Relaxed point defects in MgGe3Se6 (R3)

Each is one defect in a periodic cell, named by the atoms that it adds and removes. Nearby atoms may have rearranged, and its site needn't be the most stable one. Unless it was free, the lattice is the bulk crystal's, which may come from another functional.

One interstitial Se atom (Ge15Mg5Se31, charge +2), relaxed in r2SCAN+rVV10:
51
Lattice="0 -7.4571 -6.6005 9.6871 -5.5928 0 -3.229 -9.3214 6.6005" pbc="T T T"
Ge 0.03 -7.419 -5.447
Se 8.514 -14.99 -4.96
Se 2.124 -11.02 -4.974
Se 5.231 -9.448 -4.95
Se 5.564 -13.146 -4.92
Se 8.604 -11.003 -4.916
Se 2.329 -7.538 -4.916
Se 0.696 -9.134 -1.966
Se 4.733 -7.185 -1.964
Se 4.228 -11.708 -1.942
Se 3.21 -9.341 -1.83
Se 7.489 -9.093 -1.787
Se 7.386 -16.889 -1.699
Se 4.301 -14.791 -1.691
Se 1.278 -13.154 -1.698
Se 7.684 -13.108 -1.709
Se 0.897 -5.719 -1.749
Ge 3.219 -16.844 -1.194
Ge -0.014 -11.267 -1.156
Ge 6.469 -11.141 -1.233
Ge 3.19 -5.539 -1.212
Mg 0.003 -3.701 -0.106
Ge 6.452 -18.637 -0.011
Mg -0.004 -14.932 -0.03
Mg 6.459 -14.945 -0.007
Ge 6.577 -7.376 -0.003
Ge 3.2 -13.195 0.077
Ge -0.094 -7.324 0.059
Mg 3.199 -9.321 0.766
Ge 6.404 -11.17 1.15
Ge 3.26 -16.831 1.173
Ge -0.002 -11.167 1.223
Ge 3.256 -5.588 1.164
Se 5.563 -16.892 1.703
Se 2.136 -14.813 1.707
Se -1.221 -13.141 1.672
Se 5.239 -13.148 1.687
Se -1.092 -9.117 1.698
Se -0.974 -5.603 1.676
Se 2.283 -11.448 1.823
Se 5.521 -9.068 1.77
Se 1.87 -7.411 1.791
Se 4.504 -11.279 4.847
Se -1.962 -11.243 4.849
Se 4.198 -14.956 4.875
Se 1.031 -12.829 4.895
Se 0.923 -9.414 4.868
Se -2.14 -7.241 4.865
Ge 6.514 -14.884 5.385
Mg 3.246 -13.038 6.558
Ge -0.01 -11.153 6.571

One interstitial Se atom (Ge15Mg5Se31, charge +4), relaxed in r2SCAN+rVV10:
51
Lattice="0 -7.4571 -6.6005 9.6871 -5.5928 0 -3.229 -9.3214 6.6005" pbc="T T T"
Ge -0.065 -7.432 -5.383
Se 2.152 -11.079 -4.973
Se 5.253 -9.427 -5.021
Se 2.29 -7.514 -4.995
Se 5.606 -13.154 -4.866
Se 8.58 -10.975 -4.899
Se 8.559 -15.042 -4.798
Se 3.223 -9.36 -3.242
Se 4.204 -11.258 -1.763
Se 1.097 -9.191 -1.764
Se 7.388 -16.879 -1.739
Se 1.348 -13.145 -1.711
Se 7.474 -9.077 -1.738
Se 4.405 -7.517 -1.713
Se 0.847 -5.702 -1.654
Se 4.278 -14.697 -1.615
Se 7.789 -13.138 -1.648
Ge 3.235 -16.784 -1.164
Ge 0.019 -11.267 -1.241
Ge 6.54 -11.161 -1.239
Ge 3.14 -5.552 -1.182
Mg 0.005 -14.844 -0.14
Mg -0.091 -3.68 -0.107
Ge 6.466 -18.608 -0.034
Mg 6.48 -14.932 -0.008
Mg 3.21 -9.336 0.122
Ge 3.088 -13.223 0.245
Ge 6.646 -7.505 0.195
Ge -0.087 -7.207 0.242
Ge 0.026 -11.167 1.149
Ge 3.282 -16.743 1.22
Ge 6.385 -11.174 1.155
Ge 3.317 -5.679 1.212
Se -1.213 -13.138 1.643
Se 5.581 -16.887 1.725
Se 5.223 -13.156 1.71
Se 2.317 -11.315 1.742
Se -1.068 -9.122 1.693
Se 5.374 -9.122 1.73
Se 1.966 -7.539 1.746
Se 2.036 -14.82 1.809
Se -0.992 -5.541 1.787
Se 1.091 -12.899 4.835
Se -2.008 -11.279 4.844
Se 0.942 -9.366 4.825
Se 4.144 -15.111 4.918
Se 4.497 -11.245 4.874
Se -2.217 -7.277 4.856
Ge 6.461 -14.922 5.427
Ge 0.02 -11.152 6.32
Mg 3.289 -13.144 6.495

One interstitial Se atom (Ge15Mg5Se31, charge -2), loosely relaxed in r2SCAN+rVV10:
51
Lattice="0 -7.4571 -6.6005 9.6871 -5.5928 0 -3.229 -9.3214 6.6005" pbc="T T T"
Ge 0.036 -7.443 -5.487
Se 2.028 -10.951 -5.086
Se 5.481 -13.041 -4.97
Se 8.53 -11.075 -4.91
Se 5.26 -9.44 -4.909
Se 2.291 -7.557 -4.869
Se -0.134 -11.276 -3.558
Se 7.557 -13.238 -1.893
Se 7.437 -9.218 -1.881
Se 0.94 -5.678 -1.905
Se 4.404 -7.532 -1.757
Se 4.363 -14.74 -1.603
Se 4.097 -11.268 -1.599
Se 1.127 -9.215 -1.583
Se 1.293 -13.196 -1.453
Se 7.408 -16.899 -1.438
Ge 6.44 -11.261 -1.245
Ge 3.191 -5.546 -1.244
Ge 3.294 -16.778 -1.095
Ge 0.057 -11.238 -0.863
Mg -0.028 -3.701 -0.38
Ge -0.041 -7.479 -0.179
Ge 6.411 -7.326 -0.234
Mg 0.012 -14.981 0.117
Mg 6.51 -14.9 0.098
Ge 3.274 -13.089 0.147
Mg 3.257 -9.292 0.124
Ge 6.47 -18.658 0.155
Ge 6.424 -11.118 1.135
Ge 3.181 -5.584 1.137
Ge 3.274 -16.83 1.275
Se 8.38 -7.552 1.444
Ge 0.031 -11.199 1.488
Se -0.891 -5.657 1.555
Se 5.392 -9.117 1.719
Se 5.571 -16.88 1.841
Se 2.177 -14.81 1.805
Se -1.168 -13.213 1.833
Se 5.331 -13.121 1.772
Se -1.096 -9.178 1.816
Se 2.028 -7.497 1.752
Se 2.369 -11.246 1.867
Se 4.189 -14.867 4.706
Se 1.128 -12.936 4.708
Se -2.031 -11.195 4.708
Se 4.513 -11.239 4.914
Se 0.985 -9.363 4.918
Se -2.102 -7.236 4.954
Ge 6.457 -14.869 5.346
Ge 0.063 -11.192 6.437
Mg 3.188 -13.026 6.499

One interstitial Se atom (Ge15Mg5Se31, charge +3, atomic moments summing to 0.7 μB), relaxed in r2SCAN+rVV10:
51
Lattice="0 -7.4571 -6.6005 9.6871 -5.5928 0 -3.229 -9.3214 6.6005" pbc="T T T"
Ge -0.067 -7.444 -5.385
Se 2.039 -11.12 -5.02
Se 5.278 -9.444 -4.959
Se 8.588 -10.977 -4.9
Se 2.282 -7.501 -4.937
Se 8.512 -15.034 -4.844
Se 5.584 -13.101 -4.805
Se 3.216 -9.33 -3.268
Se 4.199 -11.246 -1.754
Se 1.105 -9.198 -1.769
Se 7.497 -9.083 -1.76
Se 7.392 -16.88 -1.737
Se 1.351 -13.155 -1.709
Se 0.887 -5.729 -1.667
Se 4.277 -14.705 -1.62
Se 7.783 -13.123 -1.648
Se 4.486 -7.527 -1.625
Ge 0.026 -11.268 -1.252
Ge 3.231 -16.791 -1.155
Ge 6.533 -11.14 -1.237
Ge 3.182 -5.582 -1.151
Mg 0.02 -14.867 -0.138
Mg -0.089 -3.68 -0.149
Ge 6.464 -18.618 -0.031
Mg 6.483 -14.926 -0.016
Mg 3.225 -9.337 0.113
Ge 6.542 -7.445 0.138
Ge 3.106 -13.22 0.229
Ge -0.081 -7.2 0.228
Ge 0.027 -11.171 1.136
Ge 3.276 -16.756 1.224
Ge 6.378 -11.16 1.153
Ge 3.305 -5.655 1.231
Se -1.207 -13.141 1.639
Se 5.583 -16.877 1.715
Se 5.234 -13.161 1.705
Se 2.316 -11.318 1.73
Se -1.064 -9.123 1.686
Se 1.97 -7.544 1.735
Se 2.041 -14.823 1.801
Se 5.358 -9.133 1.765
Se -0.993 -5.539 1.776
Se 1.094 -12.925 4.84
Se -2.012 -11.267 4.81
Se 0.945 -9.382 4.832
Se 4.179 -15.058 4.9
Se 4.485 -11.256 4.888
Se -2.188 -7.267 4.866
Ge 6.482 -14.911 5.426
Ge -0.002 -11.198 6.34
Mg 3.275 -13.147 6.511

Mg in place of one Ge atom (Ge14Mg6Se30, charge +2), loosely relaxed in r2SCAN+rVV10:
50
Lattice="0 -7.4571 -6.6005 9.6871 -5.5928 0 -3.229 -9.3214 6.6005" pbc="T T T"
Ge 0.045 -7.392 -5.314
Se 5.105 -9.458 -4.996
Se 5.587 -13.141 -4.873
Se 8.546 -10.964 -4.919
Se 8.594 -15.026 -4.814
Se 2.295 -7.53 -4.726
Mg 2.985 -5.577 -3.036
Se 8.006 -12.7 -2.006
Se 1.254 -13.101 -1.651
Se 4.167 -11.216 -1.734
Se 7.343 -8.896 -1.706
Se 7.396 -16.821 -1.582
Se 4.348 -14.687 -1.629
Se 1.03 -9.131 -1.511
Se 0.346 -5.886 -1.507
Ge 6.463 -11.011 -1.2
Se 4.024 -7.147 -1.201
Ge 3.246 -16.746 -1.134
Ge 0.008 -11.193 -1.023
Ge 6.323 -18.67 -0.068
Ge 3.247 -12.95 -0.06
Mg -0.13 -3.688 -0.058
Mg 0.002 -14.952 0.038
Mg 3.248 -9.374 0.105
Mg 6.407 -15.046 0.192
Ge 6.623 -7.414 0.237
Ge 0.213 -7.581 0.467
Ge 3.442 -5.88 0.751
Ge 3.178 -16.83 1.236
Ge 6.509 -11.202 1.182
Se 2.261 -3.859 1.199
Ge 0.065 -11.222 1.352
Se 5.235 -13.132 1.669
Se 5.494 -16.974 1.77
Se 2.142 -14.787 1.774
Se -1.224 -13.15 1.763
Se 2.384 -11.328 1.785
Se 5.431 -9.159 1.763
Se -0.909 -5.7 1.835
Se -1.105 -9.189 1.858
Se 2.155 -7.549 1.91
Se 1.194 -12.99 4.784
Se 4.465 -11.226 4.848
Se -1.984 -11.246 4.888
Se 0.942 -9.346 4.889
Se -2.159 -7.242 4.923
Se 4.184 -15.016 4.987
Ge 6.49 -14.886 5.512
Ge 0.198 -11.414 6.199
Mg 3.209 -13.052 6.541

Mg in place of one Ge atom (Ge14Mg6Se30, charge +4), relaxed in r2SCAN+rVV10:
50
Lattice="0 -7.4571 -6.6005 9.6871 -5.5928 0 -3.229 -9.3214 6.6005" pbc="T T T"
Se 1.883 -7.444 -5.395
Se 2.061 -10.983 -4.999
Se 8.452 -10.651 -5.043
Se 4.857 -9.383 -4.873
Se 5.456 -12.99 -4.723
Mg -0.007 -7.445 -3.619
Se 7.433 -16.826 -1.939
Se 1.302 -13.151 -1.802
Se 7.744 -13.104 -1.84
Se 4.095 -11.277 -1.815
Se 7.574 -9.165 -1.768
Se 1.093 -9.119 -1.757
Se 4.28 -14.773 -1.666
Se 1.01 -5.74 -1.747
Se 4.7 -7.485 -1.635
Ge 6.396 -11.208 -1.41
Ge 0.048 -11.213 -1.326
Ge 3.335 -5.608 -1.216
Ge 3.358 -16.83 -1.005
Ge 6.76 -18.78 -0.598
Mg 6.562 -14.808 -0.245
Mg 0.079 -14.887 -0.109
Mg 3.318 -9.317 -0.055
Mg 0.081 -3.772 -0.137
Mg 3.048 -20.337 0.046
Ge 3.238 -13.036 -0.031
Ge 0.059 -7.47 0.096
Ge 6.402 -7.084 0.282
Ge 6.513 -11.089 1.016
Ge -0.005 -11.182 1.058
Ge 3.17 -5.568 1.161
Se 8.608 -7.422 1.339
Ge 3.026 -16.871 1.395
Se -1.373 -13.093 1.473
Se 5.294 -13.097 1.51
Se 2.29 -11.295 1.635
Se -1.155 -9.188 1.608
Se -0.89 -5.654 1.604
Se 5.382 -9.121 1.66
Se 2.039 -7.587 1.678
Se 2.18 -14.707 1.786
Se 5.121 -17.831 2.585
Se -2.12 -7.551 4.745
Se 1.09 -12.873 4.79
Se -2.016 -11.253 4.789
Se 4.522 -11.275 4.838
Se 1.05 -9.45 4.939
Se 4.359 -14.818 5.256
Ge -3.057 -9.525 6.05
Ge -0.053 -11.251 6.401

Mg in place of one Se atom (Ge15Mg6Se29, charge +2), loosely relaxed in r2SCAN+rVV10:
50
Lattice="0 -7.4571 -6.6005 9.6871 -5.5928 0 -3.229 -9.3214 6.6005" pbc="T T T"
Ge 3.484 -9.31 -6.432
Ge 0.058 -7.45 -5.471
Se 8.608 -10.931 -5.103
Se 8.42 -14.931 -4.924
Se 5.479 -13.074 -4.855
Se 2.127 -10.947 -4.902
Se 2.337 -7.512 -4.899
Se 5.34 -9.36 -4.848
Mg 9.652 -9.348 -3.245
Se 7.337 -16.825 -1.773
Se 1.19 -13.098 -1.757
Se 7.741 -13.035 -1.81
Se 4.193 -14.727 -1.718
Se 4.073 -11.271 -1.733
Se 0.991 -9.072 -1.738
Se 7.485 -9.14 -1.716
Se 4.491 -7.509 -1.698
Se 0.961 -5.663 -1.713
Ge 6.384 -11.182 -1.252
Ge -0.02 -11.145 -1.234
Ge 3.27 -5.548 -1.197
Ge 3.312 -16.731 -0.774
Ge 6.57 -18.828 -0.519
Mg 6.43 -14.711 -0.256
Mg 0.077 -14.983 -0.066
Mg 3.188 -9.304 -0.056
Ge 3.168 -13.059 -0.008
Ge -0.108 -7.492 0.069
Ge 6.365 -7.295 0.096
Mg -0.007 -3.684 0.05
Ge 6.414 -11.177 1.127
Ge -0.033 -11.107 1.144
Ge 3.164 -5.55 1.177
Se -1.364 -13.06 1.49
Ge 3.608 -16.683 1.664
Se 2.096 -14.708 1.657
Se 5.191 -13.151 1.654
Se 2.257 -11.238 1.669
Se -1.279 -9.167 1.661
Se 5.338 -9.129 1.666
Se 1.949 -7.536 1.656
Se -0.962 -5.67 1.662
Se -2.062 -7.422 4.692
Se -2.074 -11.231 4.791
Se 4.046 -14.955 4.908
Se 1.023 -12.806 4.856
Se 4.424 -11.203 4.877
Se 1.056 -9.486 5.005
Ge 6.353 -14.935 5.355
Mg 3.14 -12.978 6.546

Mg in place of one Se atom (Ge15Mg6Se29, charge +4), loosely relaxed in r2SCAN+rVV10:
50
Lattice="0 -7.4571 -6.6005 9.6871 -5.5928 0 -3.229 -9.3214 6.6005" pbc="T T T"
Ge 3.222 -9.43 -6.425
Ge 0.031 -7.442 -5.438
Se 8.613 -10.897 -5.122
Se 8.405 -14.929 -4.899
Se 2.043 -11.035 -4.85
Se 2.31 -7.548 -4.874
Se 5.486 -13.051 -4.824
Se 5.198 -9.451 -4.804
Mg 0.027 -3.853 -3.182
Se 7.359 -16.827 -1.779
Se 4.289 -14.638 -1.757
Se 7.812 -13.032 -1.821
Se 4.125 -11.248 -1.758
Se 7.504 -9.104 -1.789
Se 1.228 -13.115 -1.694
Se 1.009 -9.089 -1.702
Se 4.54 -7.479 -1.683
Se 0.993 -5.728 -1.708
Ge 6.457 -11.17 -1.277
Ge 3.497 -16.74 -1.175
Ge -0.003 -11.154 -1.199
Ge 3.279 -5.553 -1.18
Ge 6.655 -18.812 -0.476
Mg 6.535 -14.694 -0.253
Mg 3.223 -9.28 -0.054
Mg 0.014 -14.908 0.013
Ge 3.21 -12.924 -0.033
Ge -0.083 -7.485 0.11
Ge 6.388 -7.257 0.118
Mg -0.066 -3.721 0.06
Ge 2.729 -16.684 1.078
Ge 6.449 -11.158 1.105
Ge -0.008 -11.109 1.178
Ge 3.168 -5.587 1.197
Se -1.334 -13.065 1.549
Se 5.212 -13.142 1.6
Se 2.289 -11.247 1.721
Se -1.238 -9.169 1.706
Se 5.362 -9.119 1.652
Se 1.964 -7.567 1.687
Se -0.951 -5.67 1.7
Se 2.068 -14.599 1.781
Se -2.027 -7.417 4.71
Se 4.493 -11.308 4.826
Se 4.095 -14.962 4.887
Se 1.003 -12.778 4.918
Se -2.004 -11.225 4.852
Se 1.103 -9.425 5.146
Ge 6.39 -14.924 5.383
Mg 3.132 -13.014 6.552

Mg in place of one Se atom (Ge15Mg6Se29, charge +3, atomic moments summing to 0.6 μB), loosely relaxed in r2SCAN+rVV10:
50
Lattice="0 -7.4571 -6.6005 9.6871 -5.5928 0 -3.229 -9.3214 6.6005" pbc="T T T"
Ge 3.397 -9.328 -6.445
Ge 0.04 -7.438 -5.46
Se 8.602 -10.91 -5.095
Se 8.405 -14.924 -4.922
Se 2.098 -10.96 -4.885
Se 2.324 -7.514 -4.898
Se 5.48 -13.066 -4.836
Se 5.259 -9.403 -4.834
Mg 0.017 -3.802 -3.211
Se 7.35 -16.835 -1.767
Se 7.766 -13.04 -1.815
Se 7.489 -9.125 -1.779
Se 4.237 -14.703 -1.7
Se 1.216 -13.122 -1.72
Se 4.092 -11.273 -1.733
Se 1.008 -9.09 -1.734
Se 4.501 -7.501 -1.69
Se 0.976 -5.686 -1.703
Ge 6.414 -11.176 -1.28
Ge -0.003 -11.16 -1.23
Ge 3.277 -5.543 -1.19
Ge 3.333 -16.731 -0.934
Ge 6.597 -18.825 -0.505
Mg 6.485 -14.711 -0.238
Mg 0.034 -14.983 -0.076
Mg 3.201 -9.301 -0.057
Ge 3.194 -13.015 0.02
Ge -0.091 -7.495 0.079
Ge 6.357 -7.268 0.109
Mg -0.016 -3.686 0.054
Ge 6.432 -11.161 1.108
Ge -0.022 -11.11 1.152
Ge 3.167 -5.545 1.188
Se -1.358 -13.062 1.498
Ge 3.377 -16.698 1.551
Se 2.056 -14.686 1.68
Se 5.21 -13.14 1.651
Se 2.268 -11.238 1.691
Se -1.257 -9.172 1.685
Se 5.345 -9.125 1.659
Se 1.956 -7.535 1.658
Se -0.953 -5.671 1.661
Se -2.069 -7.413 4.681
Se -2.05 -11.217 4.815
Se 4.053 -14.954 4.901
Se 1.026 -12.798 4.865
Se 4.437 -11.228 4.875
Se 1.051 -9.478 5.003
Ge 6.355 -14.924 5.365
Mg 3.134 -12.99 6.56

Ge in place of one Mg atom (Ge16Mg4Se30, charge +2), loosely relaxed in r2SCAN+rVV10:
50
Lattice="0 -7.4571 -6.6005 9.6871 -5.5928 0 -3.229 -9.3214 6.6005" pbc="T T T"
Ge -0.022 -7.428 -5.418
Se 8.469 -14.99 -4.922
Se 5.551 -13.145 -4.889
Se 2.105 -10.986 -4.901
Se 8.584 -10.981 -4.911
Se 5.213 -9.431 -4.898
Se 2.341 -7.457 -4.939
Se 7.366 -16.883 -1.695
Se 4.305 -14.703 -1.697
Se 7.723 -13.119 -1.721
Se 4.121 -11.269 -1.703
Se 1.055 -9.16 -1.721
Se 7.484 -9.137 -1.726
Se 4.476 -7.497 -1.718
Se 0.918 -5.693 -1.727
Se 1.195 -13.201 -1.624
Ge 3.266 -16.74 -1.155
Ge -0.018 -11.182 -1.16
Ge 6.449 -11.194 -1.19
Ge 3.215 -5.57 -1.172
Ge 6.393 -18.594 -0.005
Ge -0.004 -14.911 0.004
Mg 6.492 -14.9 -0.03
Ge 3.31 -12.992 0.014
Mg 3.235 -9.288 -0.015
Ge -0.003 -7.415 -0.007
Ge 6.432 -7.444 -0.015
Mg 6.446 -3.752 -0.01
Mg -0.029 -3.742 -0.044
Ge 3.218 -1.91 0.006
Ge 3.227 -16.811 1.223
Ge 0.041 -11.179 1.215
Ge 6.453 -11.159 1.188
Ge 3.237 -5.569 1.206
Se 5.551 -16.85 1.723
Se 2.071 -14.751 1.658
Se -1.169 -13.205 1.663
Se 5.254 -13.151 1.701
Se 2.346 -11.27 1.72
Se -1.085 -9.167 1.712
Se 5.365 -9.123 1.707
Se 1.993 -7.528 1.686
Se -0.924 -5.687 1.704
Se 4.163 -14.996 4.866
Se 1.068 -12.84 4.896
Se -1.962 -11.27 4.882
Se 4.457 -11.256 4.884
Se -2.095 -7.287 4.942
Se 0.912 -9.326 4.962
Ge 6.461 -14.939 5.409

Ge in place of one Mg atom (Ge16Mg4Se30, charge -2), relaxed in r2SCAN+rVV10:
50
Lattice="0 -7.4571 -6.6005 9.6871 -5.5928 0 -3.229 -9.3214 6.6005" pbc="T T T"
Ge -0.008 -7.429 -5.407
Se 8.486 -15.005 -4.922
Se 5.527 -13.123 -4.899
Se 8.514 -11.06 -4.861
Se 2.092 -11.048 -4.888
Se 5.254 -9.423 -4.873
Se 2.279 -7.503 -4.824
Se 7.413 -16.827 -1.755
Se 1.247 -13.114 -1.794
Se 4.332 -14.775 -1.729
Se 7.694 -13.133 -1.71
Se 4.174 -11.265 -1.728
Se 1.083 -9.178 -1.692
Se 7.544 -9.165 -1.717
Se 4.463 -7.548 -1.719
Se 0.938 -5.677 -1.715
Ge 3.233 -16.78 -1.18
Ge -0.003 -11.213 -1.171
Ge 6.462 -11.189 -1.168
Ge 3.239 -5.594 -1.185
Ge 6.457 -18.631 -0.008
Ge -0.008 -14.934 -0.002
Mg 6.451 -14.945 -0.028
Ge 3.226 -13.052 0.01
Mg 3.231 -9.35 -0.014
Ge -0.009 -7.452 0.008
Ge 6.463 -7.441 -0.017
Mg 0.003 -3.733 -0.03
Ge 3.224 -16.794 1.199
Ge 0.02 -11.211 1.211
Ge 6.461 -11.19 1.204
Ge 3.225 -5.595 1.188
Se 5.526 -16.829 1.722
Se 5.278 -13.154 1.724
Se 2.313 -11.232 1.745
Se -1.12 -9.187 1.687
Se 5.349 -9.163 1.702
Se 2.025 -7.56 1.697
Se -0.919 -5.652 1.709
Se 2.13 -14.775 1.783
Se -1.197 -13.125 1.814
Se -2.042 -11.284 4.845
Se 0.953 -9.388 4.798
Se -2.133 -7.333 4.792
Se 4.168 -14.986 4.887
Se 1.097 -12.902 4.864
Se 4.432 -11.277 4.852
Ge 6.479 -14.911 5.412
Mg 3.222 -13.041 6.582
Ge -0.01 -11.168 6.571

Ge in place of one Mg atom (Ge16Mg4Se30, charge -4), relaxed in r2SCAN+rVV10:
50
Lattice="0 -7.4571 -6.6005 9.6871 -5.5928 0 -3.229 -9.3214 6.6005" pbc="T T T"
Ge 0.032 -7.426 -5.409
Se 8.517 -14.99 -4.898
Se 5.515 -13.112 -4.875
Se 8.508 -11.084 -4.871
Se 2.04 -11.074 -4.826
Se 5.343 -9.453 -4.841
Se 2.285 -7.398 -4.747
Se 7.412 -16.801 -1.767
Se 4.353 -14.795 -1.791
Se 1.154 -13.137 -1.822
Se 4.164 -11.237 -1.754
Se 7.696 -13.119 -1.725
Se 1.082 -9.177 -1.676
Se 7.564 -9.182 -1.723
Se 4.428 -7.562 -1.707
Se 0.946 -5.67 -1.694
Ge 3.226 -16.765 -1.202
Ge -0.012 -11.215 -1.169
Ge 6.443 -11.188 -1.194
Ge 3.25 -5.582 -1.161
Mg 6.43 -14.927 -0.063
Ge 6.453 -18.638 0.001
Ge 0.017 -14.953 0.026
Ge 3.209 -13.061 0.004
Mg 3.235 -9.358 -0.004
Ge 0.015 -7.441 0.043
Ge 6.466 -7.443 -0.035
Mg 0.021 -3.716 -0.021
Ge 3.208 -16.806 1.18
Ge 0.029 -11.202 1.213
Ge 6.449 -11.214 1.182
Ge 3.215 -5.568 1.204
Se 5.515 -16.784 1.703
Se 5.313 -13.179 1.746
Se -1.141 -9.197 1.68
Se 5.349 -9.191 1.703
Se 2.06 -7.56 1.711
Se -0.935 -5.639 1.715
Se 2.075 -14.833 1.822
Se -1.157 -13.137 1.8
Se 2.297 -11.16 1.798
Se 0.964 -9.303 4.748
Se 1.145 -12.957 4.798
Se -2.132 -11.34 4.76
Se 4.43 -11.273 4.849
Se -2.097 -7.379 4.81
Se 4.173 -14.955 4.901
Ge 6.495 -14.954 5.416
Ge 0.001 -11.172 6.55
Mg 3.208 -13.036 6.588

Ge in place of one Mg atom (Ge16Mg4Se30, charge +1, atomic moments summing to 0.7 μB), relaxed in r2SCAN+rVV10:
50
Lattice="0 -7.4571 -6.6005 9.6871 -5.5928 0 -3.229 -9.3214 6.6005" pbc="T T T"
Ge -0.015 -7.434 -5.41
Se 8.465 -14.997 -4.927
Se 5.549 -13.139 -4.893
Se 2.117 -10.992 -4.905
Se 8.582 -10.995 -4.901
Se 5.227 -9.427 -4.899
Se 2.316 -7.518 -4.891
Se 7.379 -16.869 -1.704
Se 4.297 -14.72 -1.704
Se 1.239 -13.145 -1.689
Se 7.715 -13.118 -1.71
Se 4.135 -11.273 -1.702
Se 1.051 -9.151 -1.704
Se 7.49 -9.136 -1.722
Se 4.473 -7.505 -1.713
Se 0.914 -5.687 -1.722
Ge 3.25 -16.759 -1.16
Ge -0.01 -11.188 -1.159
Ge 6.452 -11.188 -1.175
Ge 3.214 -5.575 -1.174
Ge 6.427 -18.607 -0.004
Ge 0 -14.911 0.004
Mg 6.476 -14.909 -0.026
Ge 3.272 -13.013 0.006
Mg 3.232 -9.302 -0.015
Ge -0.004 -7.42 -0.004
Ge 6.441 -7.438 -0.015
Mg -0.02 -3.731 -0.04
Ge 3.225 -1.877 -0.001
Ge 3.23 -16.797 1.216
Ge 0.026 -11.183 1.217
Ge 6.455 -11.164 1.199
Ge 3.236 -5.573 1.201
Se 5.551 -16.852 1.719
Se 2.128 -14.737 1.709
Se -1.206 -13.157 1.72
Se 5.248 -13.147 1.697
Se 2.337 -11.268 1.719
Se -1.086 -9.153 1.699
Se 5.363 -9.127 1.704
Se 1.999 -7.532 1.687
Se -0.919 -5.678 1.703
Se 4.155 -14.997 4.877
Se 1.059 -12.85 4.891
Se -1.978 -11.259 4.889
Se 4.47 -11.257 4.888
Se 0.927 -9.389 4.9
Se -2.148 -7.278 4.883
Ge 6.46 -14.915 5.416
Mg 3.225 -13.058 6.584

Ge in place of one Mg atom (Ge16Mg4Se30, charge -1, atomic moments summing to 2 μB), relaxed in r2SCAN+rVV10:
50
Lattice="0 -7.4571 -6.6005 9.6871 -5.5928 0 -3.229 -9.3214 6.6005" pbc="T T T"
Ge -0.014 -7.429 -5.42
Se 8.479 -15.003 -4.928
Se 5.538 -13.147 -4.896
Se 2.093 -11.044 -4.862
Se 8.538 -11.036 -4.883
Se 5.281 -9.448 -4.87
Se 2.285 -7.453 -4.854
Se 4.337 -14.774 -1.763
Se 7.39 -16.833 -1.744
Se 1.159 -13.17 -1.735
Se 7.715 -13.122 -1.711
Se 4.164 -11.248 -1.745
Se 1.068 -9.166 -1.7
Se 7.528 -9.151 -1.703
Se 4.464 -7.551 -1.702
Se 0.932 -5.701 -1.702
Ge 3.249 -16.765 -1.179
Ge -0.021 -11.199 -1.167
Ge 6.453 -11.192 -1.177
Ge 3.239 -5.595 -1.171
Ge 6.428 -18.612 -0.011
Ge 0.002 -14.927 -0.002
Mg 6.445 -14.92 -0.042
Ge 3.26 -13.032 0.001
Mg 3.239 -9.35 -0.009
Ge -0.003 -7.443 0.016
Ge 6.455 -7.446 -0.023
Mg 0.014 -3.734 -0.029
Ge 3.231 -1.878 -0.012
Ge 3.217 -16.812 1.198
Ge 0.037 -11.189 1.209
Ge 6.467 -11.2 1.196
Ge 3.226 -5.585 1.2
Se 5.527 -16.817 1.72
Se 2.053 -14.811 1.738
Se -1.155 -13.166 1.735
Se 5.294 -13.164 1.739
Se -1.115 -9.175 1.683
Se 5.384 -9.155 1.691
Se 2.016 -7.559 1.682
Se -0.904 -5.671 1.705
Se 2.318 -11.207 1.767
Se -2.03 -11.298 4.834
Se 4.154 -14.993 4.883
Se 1.093 -12.908 4.853
Se 4.437 -11.278 4.866
Se 0.941 -9.326 4.858
Se -2.108 -7.342 4.852
Ge 6.469 -14.944 5.404
Mg 3.216 -13.051 6.584

Ge in place of one Mg atom (Ge16Mg4Se30, charge -3, atomic moments summing to 0.7 μB), relaxed in r2SCAN+rVV10:
50
Lattice="0 -7.4571 -6.6005 9.6871 -5.5928 0 -3.229 -9.3214 6.6005" pbc="T T T"
Ge 0.004 -7.419 -5.412
Se 8.493 -14.996 -4.924
Se 5.522 -13.125 -4.893
Se 2.075 -11.062 -4.856
Se 8.504 -11.067 -4.859
Se 5.303 -9.441 -4.857
Se 2.271 -7.454 -4.789
Se 7.411 -16.804 -1.768
Se 4.348 -14.794 -1.776
Se 1.19 -13.126 -1.816
Se 4.178 -11.24 -1.751
Se 7.701 -13.123 -1.71
Se 1.082 -9.175 -1.679
Se 7.553 -9.164 -1.704
Se 4.449 -7.564 -1.703
Se 0.941 -5.681 -1.696
Ge 3.235 -16.776 -1.193
Ge -0.013 -11.214 -1.174
Ge 6.454 -11.187 -1.173
Ge 3.246 -5.595 -1.171
Ge 6.454 -18.629 -0.008
Ge -0.002 -14.937 0.013
Mg 6.43 -14.937 -0.049
Ge 3.218 -13.056 0
Mg 3.236 -9.366 -0.002
Ge -0.003 -7.451 0.032
Ge 6.463 -7.441 -0.027
Mg 0.022 -3.722 -0.023
Ge 3.212 -16.799 1.186
Ge 0.031 -11.206 1.207
Ge 6.462 -11.209 1.199
Ge 3.218 -5.584 1.199
Se 5.517 -16.801 1.716
Se 5.301 -13.167 1.743
Se -1.135 -9.192 1.671
Se 5.367 -9.173 1.698
Se 2.034 -7.563 1.696
Se -0.916 -5.649 1.712
Se 2.086 -14.814 1.807
Se -1.172 -13.125 1.811
Se 2.307 -11.187 1.782
Se 1.117 -12.933 4.84
Se -2.078 -11.305 4.807
Se 4.428 -11.282 4.846
Se 0.962 -9.344 4.777
Se -2.116 -7.36 4.79
Se 4.162 -14.977 4.899
Ge 6.484 -14.928 5.408
Mg 3.218 -13.033 6.587
Ge 0.001 -11.165 6.56
